Relaxed point defects in Dy2Ti2O7 (Fd-3m)

Each is one defect in a periodic cell, named by the atoms that it adds and removes. Nearby atoms may have rearranged, and its site needn't be the most stable one. Unless it was free, the lattice is the bulk crystal's, which may come from another functional.

Ti in place of one O atom (Dy16O55Ti17, charge -4), loosely relaxed in r2SCAN:
88
Lattice="0 10.085 0 -10.085 0 0 0 0 10.085" pbc="T T T"
Ti -0.093 0.019 0.019
Dy -0.054 5.036 0.045
Ti -7.592 0.144 0.137
Dy -2.496 2.602 0.105
O -1.337 8.816 0.843
O -6.235 3.629 1.046
O -8.819 3.474 1.246
O -5.978 6.297 1.243
O -3.828 8.302 1.184
O -3.815 1.273 1.271
O -0.844 1.278 1.275
O -3.76 4.247 1.288
O -8.868 6.298 1.275
O -1.704 6.284 1.267
O -8.857 9.178 1.349
O -6.299 9.099 1.433
O -1.259 3.772 1.726
Ti -9.995 2.501 2.499
Dy -7.579 5.046 2.542
Dy -0.027 7.623 2.479
Ti -5.228 7.759 2.503
Dy -2.501 0.083 2.589
Dy -4.88 2.647 2.649
Ti -2.569 5.14 2.57
Ti -7.538 9.981 2.758
O -3.794 6.362 3.336
O -8.818 1.249 3.477
O -6.236 1.048 3.623
O -4.126 8.871 3.702
O -1.26 1.717 3.77
O -9.28 3.781 3.779
O -6.302 3.824 3.825
O -3.322 3.83 3.828
O -1.26 5.872 3.807
O -6.287 6.652 3.753
O -1.295 8.842 3.786
O -8.629 8.766 3.869
O -8.776 6.27 4.223
O -3.763 1.285 4.252
Ti -7.45 7.64 4.924
Ti -5.163 10.038 4.877
Dy -0.059 0.055 5.03
Dy -7.58 2.543 5.046
Dy -2.528 7.561 5.006
Ti -2.565 2.575 5.125
Ti -9.991 5.076 5.076
Dy -5.106 5.094 5.091
O -1.261 3.808 5.878
O -6.234 8.781 5.947
O -3.754 9.252 6.211
O -5.977 1.241 6.289
O -8.866 1.273 6.3
O -1.699 1.268 6.28
O -8.778 4.221 6.27
O -6.67 6.283 6.284
O -3.745 6.304 6.31
O -0.738 6.328 6.326
O -8.747 8.37 6.345
O -3.793 3.329 6.366
O -6.289 3.751 6.651
O -1.194 8.847 6.768
Dy -7.52 10.009 7.367
Dy -5.055 7.544 7.54
Ti -2.539 10.08 7.459
Dy -0.026 2.476 7.622
Ti -7.448 4.928 7.642
Dy -2.538 4.986 7.561
Ti -9.976 7.578 7.572
Ti -5.225 2.509 7.75
O -3.833 1.182 8.285
O -8.754 6.34 8.38
O -3.285 8.715 8.714
O -1.347 0.82 8.819
O -1.293 3.78 8.846
O -8.623 3.86 8.76
O -6.234 5.957 8.782
O -1.194 6.77 8.848
O -6.303 8.847 8.843
O -4.125 3.698 8.877
O -9.122 8.895 8.892
O -6.302 1.441 9.089
O -8.869 1.354 9.192
O -3.751 6.208 9.264
Dy -4.685 9.939 9.931
Ti -7.536 2.761 9.984
Ti -5.163 4.886 10.035
Dy -7.525 7.375 10.012
Ti -2.539 7.467 10.066

Ti in place of one O atom (Dy16O55Ti17, charge +3, atomic moments summing to 1 μB), loosely relaxed in r2SCAN:
88
Lattice="0 10.085 0 -10.085 0 0 0 0 10.085" pbc="T T T"
Ti -7.604 2.659 0.012
Ti -0.302 0.071 0.079
Dy -2.574 2.606 0.086
Ti -5.014 4.944 0.051
Dy -0.05 5.043 0.055
Ti -7.643 10.061 0.08
O -1.381 8.827 0.83
O -6.271 3.635 0.946
O -3.841 8.283 1.136
O -5.889 6.256 1.223
O -3.872 1.263 1.261
O -0.968 1.311 1.308
O -8.839 3.404 1.304
O -3.755 4.265 1.294
O -8.836 6.331 1.275
O -1.689 6.31 1.251
O -9.012 9.476 1.398
O -6.407 9.031 1.451
O -1.266 3.823 1.746
Ti -5.108 7.667 2.4
Ti 0 2.61 2.534
Dy -10.084 7.66 2.477
Dy -2.589 0.049 2.577
Dy -7.629 5.034 2.581
Ti -2.497 5.158 2.573
Ti -7.651 0.061 2.738
Dy -4.906 2.63 2.654
O -3.799 6.407 3.246
O -8.85 1.33 3.451
O -4.388 8.962 3.589
O -6.265 0.97 3.651
O -6.321 6.819 3.697
O -1.271 1.759 3.8
O -9.32 3.819 3.787
O -3.312 3.873 3.826
O -1.262 5.916 3.815
O -8.421 8.8 3.818
O -1.275 8.884 3.785
O -6.294 3.854 3.859
O -8.805 6.286 4.241
O -3.754 1.32 4.257
Dy -4.979 5.259 4.853
Ti -4.993 0.028 4.974
Dy -0.046 0.124 5.029
Ti -2.448 2.578 5.038
Ti -7.546 7.506 5.019
Dy -7.56 2.579 5.105
Ti -10.071 5.094 5.081
Dy -2.317 7.574 5.157
O -6.214 8.769 5.757
O -1.262 3.826 5.864
O -3.674 9.309 6.129
O -6.694 6.223 6.249
O -5.859 1.221 6.29
O -1.683 1.293 6.299
O -3.778 3.366 6.339
O -8.811 4.234 6.274
O -3.71 6.317 6.277
O -0.755 6.337 6.343
O -8.801 1.247 6.361
O -8.719 8.307 6.356
O -1.151 8.863 6.777
O -6.397 3.613 6.938
Dy -7.4 9.932 7.251
Ti -2.516 10.066 7.446
Ti -4.93 2.541 7.476
Ti -7.561 4.98 7.5
Dy -2.391 5.063 7.501
Dy -5.032 7.396 7.58
Dy -10.073 2.436 7.684
Ti -9.957 7.656 7.678
O -3.841 1.159 8.26
O -8.777 6.277 8.36
O -3.271 8.691 8.669
O -1.368 0.836 8.83
O -8.446 3.763 8.817
O -6.242 5.744 8.774
O -1.194 6.76 8.836
O -6.311 8.768 8.819
O -4.342 3.619 8.926
O -1.288 3.774 8.852
O -9.151 8.871 8.96
O -6.421 1.313 9.273
O -3.748 6.181 9.259
O -8.983 1.312 9.463
Dy -7.446 7.204 9.95
Dy -4.695 9.937 9.894
Ti -2.518 7.452 10.022

Ti in place of one O atom (Dy16O55Ti17, charge +5, atomic moments summing to 0.8 μB), relaxed in r2SCAN:
88
Lattice="0 10.085 0 -10.085 0 0 0 0 10.085" pbc="T T T"
Dy -2.6 2.557 0.011
Ti -4.991 4.964 0.035
Ti -0.323 0.066 0.063
Dy -0.082 5.081 0.066
O -6.264 3.665 0.907
O -1.346 8.816 0.855
O -5.846 6.308 1.231
O -3.849 8.308 1.201
O -3.873 1.269 1.268
O -0.993 1.318 1.309
O -8.813 3.397 1.319
O -3.736 4.26 1.287
O -1.708 6.304 1.273
O -8.821 6.352 1.258
O -6.534 9.315 1.32
O -9 9.628 1.407
O -1.224 3.815 1.752
Ti -10.057 2.51 2.518
Ti -2.412 5.023 2.547
Dy -0.028 7.606 2.51
Dy -2.594 0.016 2.555
Dy -4.882 2.641 2.644
Dy -7.587 5.069 2.574
Ti -4.912 7.442 2.556
Ti -7.651 10.056 2.772
O -8.816 1.317 3.422
O -3.757 6.314 3.371
O -6.263 0.916 3.649
O -6.306 6.789 3.718
O -4.308 8.875 3.674
O -1.229 1.744 3.811
O -9.326 3.791 3.789
O -6.298 3.828 3.832
O -3.288 3.818 3.816
O -1.243 5.904 3.805
O -8.423 8.784 3.806
O -1.28 8.865 3.793
O -8.798 6.274 4.232
O -3.737 1.289 4.253
Ti -4.992 0.034 4.962
Ti -2.417 2.545 5.026
Ti -10.067 5.027 5.026
Ti -7.539 7.464 5.024
Dy -0.084 0.074 5.08
Dy -7.588 2.576 5.075
Dy -5.011 5.072 5.053
Dy -2.431 7.559 5.088
O -6.25 8.788 5.683
O -1.243 3.808 5.887
O -3.755 9.274 6.225
O -5.846 1.233 6.301
O -1.707 1.274 6.306
O -3.758 3.37 6.312
O -8.797 4.24 6.274
O -6.683 6.279 6.278
O -3.731 6.307 6.309
O -0.768 6.341 6.339
O -8.767 8.318 6.314
O -8.816 1.252 6.355
O -6.314 3.714 6.81
O -1.196 8.861 6.791
Dy -7.408 9.904 7.158
Ti -4.912 2.557 7.442
Ti -7.542 5.029 7.463
Dy -2.416 5.079 7.541
Ti -2.543 10.065 7.474
Dy -0.015 2.484 7.635
Dy -4.962 7.509 7.571
Ti -10.049 7.55 7.551
O -3.854 1.2 8.313
O -8.769 6.315 8.327
O -3.276 8.737 8.739
O -1.357 0.86 8.819
O -8.423 3.822 8.794
O -6.239 5.72 8.779
O -6.358 8.803 8.801
O -4.312 3.678 8.873
O -1.279 3.789 8.863
O -1.195 6.781 8.859
O -9.053 8.982 8.994
O -6.522 1.325 9.327
O -3.752 6.227 9.263
O -9 1.408 9.568
Dy -7.42 7.168 9.913
Ti -7.74 10.046 10.039
Dy -4.76 9.953 9.955
Ti -7.648 2.772 10.054
Ti -2.535 7.476 10.064

Ti in place of one O atom (Dy16O55Ti17, charge -1, atomic moments summing to 0.9 μB), loosely relaxed in r2SCAN:
88
Lattice="0 10.085 0 -10.085 0 0 0 0 10.085" pbc="T T T"
Ti -7.583 2.691 0.042
Ti -4.976 4.977 0.04
Ti -7.648 0.027 0.054
Ti -0.222 0.058 0.061
Dy -0.095 4.955 0.184
O -1.414 8.854 0.847
O -6.247 3.633 0.982
O -3.92 8.171 1.079
O -5.966 6.27 1.248
O -3.847 1.253 1.25
O -0.891 1.323 1.308
O -8.831 3.403 1.308
O -3.711 4.254 1.285
O -8.859 6.299 1.28
O -1.686 6.29 1.252
O -6.38 9.057 1.416
O -8.958 9.336 1.368
O -1.228 3.83 1.843
Dy -0.032 7.645 2.473
Ti -5.227 7.719 2.487
Dy -2.462 0.232 2.641
Ti -10.082 2.546 2.603
Dy -4.864 2.669 2.635
Dy -7.551 5.06 2.587
Ti -2.539 5.137 2.609
Ti -7.553 10.015 2.754
O -3.783 6.412 3.231
O -6.23 1.05 3.538
O -8.82 1.254 3.491
O -4.131 8.921 3.593
O -1.251 1.763 3.838
O -9.26 3.802 3.809
O -1.268 5.946 3.811
O -6.251 6.646 3.759
O -8.587 8.774 3.817
O -1.284 8.891 3.785
O -6.286 3.811 3.852
O -3.341 3.884 3.872
O -3.763 1.338 4.228
O -8.754 6.292 4.211
Dy -2.687 7.619 4.83
Ti -5.158 10.061 4.817
Ti -7.408 7.662 4.877
Dy -7.627 2.558 5.028
Ti -10.025 5.156 5.036
Dy -0.025 0.007 5.103
Ti -2.547 2.595 5.185
Dy -5.063 4.921 5.234
O -1.275 3.887 5.839
O -6.118 8.705 5.918
O -3.683 9.352 6.108
O -5.952 1.202 6.168
O -1.679 1.313 6.332
O -8.833 4.22 6.289
O -6.694 6.254 6.287
O -3.708 6.316 6.269
O -0.644 6.38 6.328
O -8.706 8.403 6.309
O -8.821 1.261 6.376
O -3.804 3.306 6.407
O -6.352 3.697 6.774
O -1.144 8.896 6.825
Dy -7.386 9.959 7.28
Ti -2.55 10.031 7.414
Ti -7.58 5.035 7.474
Dy -2.224 5.251 7.475
Ti -5.17 2.391 7.637
Dy -5.04 7.401 7.599
Ti -9.933 7.699 7.62
Dy -10.064 2.465 7.685
O -8.744 6.32 8.332
O -3.812 1.165 8.351
O -3.303 8.693 8.671
O -1.354 0.848 8.835
O -8.419 3.795 8.808
O -1.309 3.804 8.845
O -6.236 5.768 8.793
O -1.155 6.805 8.836
O -6.315 8.767 8.842
O -9.105 8.912 8.914
O -6.417 1.371 9.022
O -4.468 3.584 8.993
O -3.696 6.154 9.209
O -8.974 1.369 9.43
Dy -4.717 9.876 9.95
Dy -2.675 2.511 9.954
Dy -7.486 7.232 9.959
Ti -2.52 7.475 10.076

Ti in place of one Dy atom (Dy15O56Ti17, charge +1), loosely relaxed in r2SCAN:
88
Lattice="0 10.085 0 -10.085 0 0 0 0 10.085" pbc="T T T"
Ti -7.574 2.514 0.025
Ti -0.016 10.068 0.009
Ti -5.034 5.051 0.051
O -6.298 3.786 0.823
O -1.267 8.814 0.807
O -1.723 6.291 1.231
O -3.793 8.361 1.233
O -6.781 1.286 1.317
O -3.807 1.266 1.284
O -0.811 1.26 1.262
O -8.795 3.301 1.319
O -3.767 4.24 1.275
O -8.82 6.279 1.279
O -5.847 6.316 1.278
O -8.823 9.271 1.26
O -1.24 3.772 1.683
O -6.312 8.843 1.685
Ti -7.598 0.026 2.54
Dy -2.502 0.018 2.516
Ti -10.059 2.486 2.543
Ti -2.397 5.016 2.452
Dy -10.067 7.578 2.524
Ti -5.063 7.686 2.45
Dy -5.092 2.473 2.557
Dy -7.61 4.991 2.554
O -3.746 6.338 3.227
O -8.89 1.193 3.3
O -6.326 0.865 3.818
O -1.289 1.749 3.765
O -9.218 3.757 3.821
O -1.224 5.842 3.753
O -8.337 8.794 3.766
O -1.262 8.824 3.813
O -4.239 8.858 3.755
O -6.101 3.984 3.923
O -3.421 3.962 3.873
O -6.128 6.665 3.875
O -3.799 1.302 4.212
O -8.783 6.285 4.21
Ti -4.751 5.33 4.405
Dy -10.036 0.041 5.025
Ti -5.055 0 5.044
Ti 0 5.031 5.044
Ti -2.535 2.494 5.088
Ti -7.584 7.547 5.082
Dy -7.417 2.674 5.244
Dy -2.457 7.638 5.168
O -1.287 3.801 5.809
O -6.284 8.798 5.807
O -3.996 6.093 5.973
O -5.836 1.246 6.335
O -8.775 1.31 6.3
O -1.68 1.25 6.277
O -8.841 4.247 6.337
O -0.841 6.323 6.287
O -8.837 8.403 6.277
O -3.763 9.244 6.289
O -3.724 3.145 6.414
O -6.943 6.361 6.416
O -1.257 8.827 6.78
O -6.381 3.705 6.977
Dy -2.671 4.896 7.472
Dy -5.198 7.417 7.476
Dy -7.568 0.01 7.611
Ti -2.525 0.004 7.578
Dy -10.077 2.517 7.611
Ti -5.057 2.493 7.628
Ti -7.597 5.031 7.629
Ti -10.078 7.564 7.568
O -3.774 1.226 8.437
O -8.86 6.31 8.439
O -1.247 0.819 8.812
O -1.327 3.81 8.779
O -1.253 6.796 8.825
O -9.267 8.838 8.811
O -6.273 8.767 8.783
O -3.285 8.834 8.827
O -6.303 1.629 8.883
O -8.456 3.782 8.884
O -4.244 3.763 8.855
O -6.323 5.839 8.855
O -3.797 6.29 9.164
O -8.823 1.259 9.281
Dy -0.023 5.088 10.019
Ti -2.525 7.555 10.005
Dy -4.993 10.067 10.025
Dy -2.542 2.511 10.078
Dy -7.57 7.547 10.071
